Relaxed structures from a DFT study of Ta(HBr)(NH) adsorbed on N-terminated ε-TaN(10-11)

They can include metastable forms and reference structures, such as a clean host or a free molecule. Learned potentials proposed many of the starting structures, and made any amorphous part.

A slab (BrH2N49Ta49), relaxed in rev-vdW-DF2 with the first 56 atoms held:
101
Lattice="10.7408 0 0 0 10.4199 0 0 0 27.5" pbc="T T F"
N 3.712 1.023 6
N 9.083 3.628 6
N 3.712 6.233 6
N 9.083 8.838 6
Ta 5.541 0 6.553
Ta 0.17 2.605 6.553
Ta 5.541 5.21 6.553
Ta 0.17 7.815 6.553
Ta 2.224 0 6.961
N 7.594 0.559 6.961
Ta 7.594 2.605 6.961
N 2.224 3.164 6.961
Ta 2.224 5.21 6.961
N 7.594 5.769 6.961
Ta 7.594 7.815 6.961
N 2.224 8.374 6.961
Ta 9.648 0 7.369
Ta 4.277 2.605 7.369
Ta 9.648 5.21 7.369
Ta 4.277 7.815 7.369
N 0.735 1.023 7.922
N 6.106 3.628 7.922
N 0.735 6.233 7.922
N 6.106 8.838 7.922
N 5.292 1.023 8.447
N 10.662 3.628 8.447
N 5.292 6.233 8.447
N 10.662 8.838 8.447
Ta 7.12 0 9
Ta 1.75 2.605 9
Ta 7.12 5.21 9
Ta 1.75 7.815 9
Ta 3.803 0 9.408
N 9.174 0.559 9.408
Ta 9.174 2.605 9.408
N 3.803 3.164 9.408
Ta 3.803 5.21 9.408
N 9.174 5.769 9.408
Ta 9.174 7.815 9.408
N 3.803 8.374 9.408
Ta 0.486 0 9.816
Ta 5.857 2.605 9.816
Ta 0.486 5.21 9.816
Ta 5.857 7.815 9.816
N 2.315 1.023 10.369
N 7.685 3.628 10.369
N 2.315 6.233 10.369
N 7.685 8.838 10.369
N 6.872 1.023 10.894
N 1.501 3.628 10.894
N 6.872 6.233 10.894
N 1.501 8.838 10.894
Ta 8.7 0 11.447
Ta 3.33 2.605 11.447
Ta 8.7 5.21 11.447
Ta 3.33 7.815 11.447
N 5.376 3.166 11.842
N 0.011 0.557 11.853
Ta 0.006 2.601 11.861
Ta 5.391 5.205 11.857
N 0.02 5.747 11.867
Ta 0.032 7.787 11.851
N 5.388 8.37 11.853
Ta 5.398 10.41 11.862
Ta 7.429 2.59 12.265
Ta 2.079 5.214 12.28
Ta 7.452 7.82 12.263
Ta 2.062 10.415 12.267
N 3.886 1.012 12.784
N 9.246 3.628 12.808
N 3.905 6.229 12.807
N 9.297 8.827 12.786
N 8.439 0.992 13.345
N 8.433 6.221 13.319
N 3.053 8.82 13.337
N 3.014 3.596 13.373
Ta 4.891 2.592 13.868
Ta 10.353 5.191 13.945
Ta 4.984 7.843 13.927
Ta 10.358 10.404 13.929
N 1.634 0.559 14.338
Ta 1.448 2.571 14.272
N 6.91 3.213 14.27
Ta 6.907 5.262 14.276
N 1.649 5.789 14.338
Ta 1.519 7.801 14.274
N 7.045 8.403 14.324
Ta 6.91 10.409 14.292
Ta 3.743 0.021 14.594
Ta 9.112 7.844 14.595
Ta 9.011 2.58 14.694
Ta 3.742 5.243 14.66
N 5.429 6.251 15.126
N 10.715 3.545 15.172
N 0.022 8.774 15.166
N 5.395 0.999 15.357
N 4.704 3.643 15.784
Ta 6.511 2.466 16.155
H 3.972 3.142 16.324
Br 8.134 2.65 18.112
H 7.485 2.459 19.559

A slab (BrH2N49Ta49), relaxed in rev-vdW-DF2 with the first 56 atoms held:
101
Lattice="10.7408 0 0 0 10.4199 0 0 0 27.5" pbc="T T F"
N 3.712 1.023 6
N 9.083 3.628 6
N 3.712 6.233 6
N 9.083 8.838 6
Ta 5.541 0 6.553
Ta 0.17 2.605 6.553
Ta 5.541 5.21 6.553
Ta 0.17 7.815 6.553
Ta 2.224 0 6.961
N 7.594 0.559 6.961
Ta 7.594 2.605 6.961
N 2.224 3.164 6.961
Ta 2.224 5.21 6.961
N 7.594 5.769 6.961
Ta 7.594 7.815 6.961
N 2.224 8.374 6.961
Ta 9.648 0 7.369
Ta 4.277 2.605 7.369
Ta 9.648 5.21 7.369
Ta 4.277 7.815 7.369
N 0.735 1.023 7.922
N 6.106 3.628 7.922
N 0.735 6.233 7.922
N 6.106 8.838 7.922
N 5.292 1.023 8.447
N 10.662 3.628 8.447
N 5.292 6.233 8.447
N 10.662 8.838 8.447
Ta 7.12 0 9
Ta 1.75 2.605 9
Ta 7.12 5.21 9
Ta 1.75 7.815 9
Ta 3.803 0 9.408
N 9.174 0.559 9.408
Ta 9.174 2.605 9.408
N 3.803 3.164 9.408
Ta 3.803 5.21 9.408
N 9.174 5.769 9.408
Ta 9.174 7.815 9.408
N 3.803 8.374 9.408
Ta 0.486 0 9.816
Ta 5.857 2.605 9.816
Ta 0.486 5.21 9.816
Ta 5.857 7.815 9.816
N 2.315 1.023 10.369
N 7.685 3.628 10.369
N 2.315 6.233 10.369
N 7.685 8.838 10.369
N 6.872 1.023 10.894
N 1.501 3.628 10.894
N 6.872 6.233 10.894
N 1.501 8.838 10.894
Ta 8.7 0 11.447
Ta 3.33 2.605 11.447
Ta 8.7 5.21 11.447
Ta 3.33 7.815 11.447
N 0.02 5.785 11.805
Ta 5.387 10.411 11.846
N 0.011 0.55 11.871
Ta 0.027 2.589 11.863
N 5.38 3.164 11.855
Ta 5.391 5.205 11.851
Ta 0.01 7.818 11.862
N 5.386 8.37 11.861
Ta 7.438 2.599 12.263
Ta 2.081 5.2 12.256
Ta 7.442 7.822 12.275
Ta 2.062 10.417 12.267
N 3.897 1.018 12.789
N 9.283 3.623 12.811
N 3.918 6.233 12.796
N 9.255 8.843 12.822
N 3.036 3.586 13.345
N 8.427 6.192 13.321
N 3.042 8.819 13.334
N 8.412 1.002 13.372
Ta 10.386 5.225 13.847
Ta 4.957 2.628 13.924
Ta 4.982 7.825 13.948
Ta 10.334 10.401 13.952
Ta 6.849 0.008 14.262
N 1.612 0.594 14.321
Ta 1.481 2.608 14.302
N 6.97 3.196 14.286
N 1.658 5.794 14.293
Ta 1.502 7.807 14.264
N 6.98 8.433 14.292
Ta 6.933 5.207 14.41
Ta 3.713 0.042 14.595
Ta 9.005 2.715 14.649
Ta 3.743 5.236 14.602
Ta 9.059 7.706 14.679
N 5.357 0.986 15.16
N 5.347 6.198 15.198
N 10.729 8.735 15.166
N 0.039 3.674 15.323
N 8.114 6.344 16.074
Ta 9.509 4.925 16.369
H 7.416 6.653 16.766
Br 1.266 4.888 17.702
H 1.14 5.879 18.77

A slab (BrH2N49Ta49), relaxed in rev-vdW-DF2 with the first 56 atoms held:
101
Lattice="10.7408 0 0 0 10.4199 0 0 0 27.5" pbc="T T F"
N 3.712 1.023 6
N 9.083 3.628 6
N 3.712 6.233 6
N 9.083 8.838 6
Ta 5.541 0 6.553
Ta 0.17 2.605 6.553
Ta 5.541 5.21 6.553
Ta 0.17 7.815 6.553
Ta 2.224 0 6.961
N 7.594 0.559 6.961
Ta 7.594 2.605 6.961
N 2.224 3.164 6.961
Ta 2.224 5.21 6.961
N 7.594 5.769 6.961
Ta 7.594 7.815 6.961
N 2.224 8.374 6.961
Ta 9.648 0 7.369
Ta 4.277 2.605 7.369
Ta 9.648 5.21 7.369
Ta 4.277 7.815 7.369
N 0.735 1.023 7.922
N 6.106 3.628 7.922
N 0.735 6.233 7.922
N 6.106 8.838 7.922
N 5.292 1.023 8.447
N 10.662 3.628 8.447
N 5.292 6.233 8.447
N 10.662 8.838 8.447
Ta 7.12 0 9
Ta 1.75 2.605 9
Ta 7.12 5.21 9
Ta 1.75 7.815 9
Ta 3.803 0 9.408
N 9.174 0.559 9.408
Ta 9.174 2.605 9.408
N 3.803 3.164 9.408
Ta 3.803 5.21 9.408
N 9.174 5.769 9.408
Ta 9.174 7.815 9.408
N 3.803 8.374 9.408
Ta 0.486 0 9.816
Ta 5.857 2.605 9.816
Ta 0.486 5.21 9.816
Ta 5.857 7.815 9.816
N 2.315 1.023 10.369
N 7.685 3.628 10.369
N 2.315 6.233 10.369
N 7.685 8.838 10.369
N 6.872 1.023 10.894
N 1.501 3.628 10.894
N 6.872 6.233 10.894
N 1.501 8.838 10.894
Ta 8.7 0 11.447
Ta 3.33 2.605 11.447
Ta 8.7 5.21 11.447
Ta 3.33 7.815 11.447
N 0.022 0.575 11.806
Ta 5.386 5.203 11.846
Ta 0.009 2.609 11.863
N 5.387 3.161 11.862
N 0.01 5.761 11.873
Ta 0.027 7.801 11.868
N 5.378 8.372 11.854
Ta 5.392 10.413 11.85
Ta 7.446 2.614 12.279
Ta 2.06 5.208 12.268
Ta 7.435 7.809 12.26
Ta 2.087 10.408 12.252
N 3.921 1.023 12.792
N 9.257 3.633 12.828
N 3.894 6.228 12.788
N 9.277 8.835 12.803
N 8.426 0.979 13.32
N 3.039 3.609 13.336
N 3.029 8.795 13.348
N 8.411 6.21 13.371
Ta 10.398 0.02 13.836
Ta 4.984 2.623 13.949
Ta 4.95 7.841 13.923
Ta 10.336 5.194 13.953
N 1.667 0.589 14.288
Ta 1.499 2.599 14.271
N 6.98 3.226 14.294
Ta 6.839 5.219 14.262
N 1.611 5.814 14.319
Ta 1.463 7.829 14.305
N 6.965 8.402 14.286
Ta 6.928 0 14.407
Ta 3.744 0.033 14.596
Ta 3.709 5.254 14.595
Ta 8.99 7.918 14.637
Ta 9.076 2.466 14.689
N 5.348 0.995 15.193
N 10.729 3.534 15.166
N 5.351 6.202 15.161
N 0.023 8.941 15.329
N 8.109 1.15 16.085
Ta 9.433 10.067 16.381
H 7.394 1.47 16.753
Br 9.162 8.143 18.201
H 9.83 8.492 19.538

A slab (BrH2N49Ta49), relaxed in rev-vdW-DF2 with the first 56 atoms held:
101
Lattice="10.7408 0 0 0 10.4199 0 0 0 27.5" pbc="T T F"
N 3.712 1.023 6
N 9.083 3.628 6
N 3.712 6.233 6
N 9.083 8.838 6
Ta 5.541 0 6.553
Ta 0.17 2.605 6.553
Ta 5.541 5.21 6.553
Ta 0.17 7.815 6.553
Ta 2.224 0 6.961
N 7.594 0.559 6.961
Ta 7.594 2.605 6.961
N 2.224 3.164 6.961
Ta 2.224 5.21 6.961
N 7.594 5.769 6.961
Ta 7.594 7.815 6.961
N 2.224 8.374 6.961
Ta 9.648 0 7.369
Ta 4.277 2.605 7.369
Ta 9.648 5.21 7.369
Ta 4.277 7.815 7.369
N 0.735 1.023 7.922
N 6.106 3.628 7.922
N 0.735 6.233 7.922
N 6.106 8.838 7.922
N 5.292 1.023 8.447
N 10.662 3.628 8.447
N 5.292 6.233 8.447
N 10.662 8.838 8.447
Ta 7.12 0 9
Ta 1.75 2.605 9
Ta 7.12 5.21 9
Ta 1.75 7.815 9
Ta 3.803 0 9.408
N 9.174 0.559 9.408
Ta 9.174 2.605 9.408
N 3.803 3.164 9.408
Ta 3.803 5.21 9.408
N 9.174 5.769 9.408
Ta 9.174 7.815 9.408
N 3.803 8.374 9.408
Ta 0.486 0 9.816
Ta 5.857 2.605 9.816
Ta 0.486 5.21 9.816
Ta 5.857 7.815 9.816
N 2.315 1.023 10.369
N 7.685 3.628 10.369
N 2.315 6.233 10.369
N 7.685 8.838 10.369
N 6.872 1.023 10.894
N 1.501 3.628 10.894
N 6.872 6.233 10.894
N 1.501 8.838 10.894
Ta 8.7 0 11.447
Ta 3.33 2.605 11.447
Ta 8.7 5.21 11.447
Ta 3.33 7.815 11.447
N 0.006 5.759 11.844
N 5.393 8.377 11.834
N 0.012 0.542 11.861
Ta 0.025 2.58 11.85
N 5.387 3.164 11.858
Ta 5.393 5.208 11.864
Ta 0.016 7.804 11.851
Ta 5.39 10.413 11.859
Ta 2.064 0.006 12.269
Ta 7.443 2.603 12.27
Ta 2.059 5.198 12.264
Ta 7.454 7.798 12.274
N 3.9 1.024 12.807
N 9.283 3.615 12.787
N 3.876 6.227 12.782
N 9.271 8.836 12.796
N 8.401 0.989 13.344
N 3.052 3.615 13.348
N 3.029 8.824 13.339
N 8.432 6.188 13.367
Ta 4.979 2.641 13.937
Ta 10.36 5.19 13.914
Ta 4.889 7.842 13.852
Ta 10.355 10.396 13.94
Ta 6.851 0.015 14.302
N 1.636 0.584 14.32
Ta 1.505 2.596 14.271
N 7.025 3.202 14.329
Ta 6.873 5.209 14.29
N 1.621 5.763 14.339
Ta 1.487 7.785 14.257
N 6.963 8.38 14.28
Ta 3.733 0.039 14.61
Ta 9.099 2.626 14.594
Ta 3.703 5.279 14.594
Ta 9.071 7.773 14.746
N 5.374 1.031 15.153
N 0.007 3.566 15.162
N 0.046 8.778 15.151
N 5.365 6.266 15.303
Ta 6.526 7.697 16.164
N 8.443 7.74 16.683
H 8.883 8.254 17.456
Br 5.369 7.795 18.591
H 5.741 6.676 19.514
